Relaxed crystal structures

Cs4HgAs2 (R-3m), relaxed in r2SCAN+rVV10:
{"group": "R-3m", "cell": {"a": 6.223, "c": 29.001}, "sites": [["Hg", "3a", 0, 0, 0], ["As", "6c", 0, 0, 0.0857], ["Cs", "6c", 0, 0, 0.2076], ["Cs", "6c", 0, 0, 0.3797]]}

Cs4HgSb2 (R-3m), relaxed in r2SCAN+rVV10:
{"group": "R-3m", "cell": {"a": 6.451, "c": 31.144}, "sites": [["Hg", "3a", 0, 0, 0], ["Sb", "6c", 0, 0, 0.0853], ["Cs", "6c", 0, 0, 0.2067], ["Cs", "6c", 0, 0, 0.3749]]}

Cs4HgBi2 (R-3m), relaxed in r2SCAN+rVV10:
{"group": "R-3m", "cell": {"a": 6.522, "c": 31.743}, "sites": [["Hg", "3a", 0, 0, 0], ["Bi", "6c", 0, 0, 0.0864], ["Cs", "6c", 0, 0, 0.2066], ["Cs", "6c", 0, 0, 0.3736]]}

Cs2HgI4 (Fd-3m), relaxed in r2SCAN+rVV10:
{"group": "Fd-3m", "origin": 2, "cell": {"a": 14.429}, "sites": [["Hg", "8a", 0.125, 0.125, 0.125], ["Cs", "16d", 0.5, 0.5, 0.5], ["I", "32e", 0.238, 0.238, 0.238]]}

Cs4HgBi2 (C2/m), relaxed in r2SCAN+rVV10:
{"group": "I2/m", "cell": {"a": 11.086, "b": 6.401, "c": 9.672, "beta": 90.37}, "sites": [["Hg", "2a", 0, 0, 0], ["Bi", "4i", 0.0008, 0, 0.2863], ["Cs", "4i", 0.3356, 0, 0.0821], ["Cs", "4i", 0.6689, 0, 0.4092]]}

Cs4HgBi2 (P21/m), relaxed in r2SCAN+rVV10:
{"group": "P2_1/m", "cell": {"a": 9.679, "b": 6.348, "c": 12.082, "beta": 112.68}, "sites": [["Hg", "2e", 0.375, 0.25, 0.7533], ["Bi", "2e", 0.6598, 0.25, 0.7485], ["Bi", "2e", 1.0876, 0.25, 0.7523], ["Cs", "2e", 0.1108, 0.25, 0.0882], ["Cs", "2e", 0.6502, 0.25, 0.0802], ["Cs", "2e", 0.6121, 0.25, 0.4136], ["Cs", "2e", 0.1274, 0.25, 0.4191]]}

Cs4HgBi2 (P-3m1), relaxed in r2SCAN+rVV10:
{"group": "P-3m1", "cell": {"a": 6.38, "c": 9.67}, "sites": [["Hg", "1a", 0, 0, 0], ["Bi", "2c", 0, 0, 0.2876], ["Cs", "2d", "1/3", "2/3", 0.1076], ["Cs", "2d", "1/3", "2/3", 0.567]]}
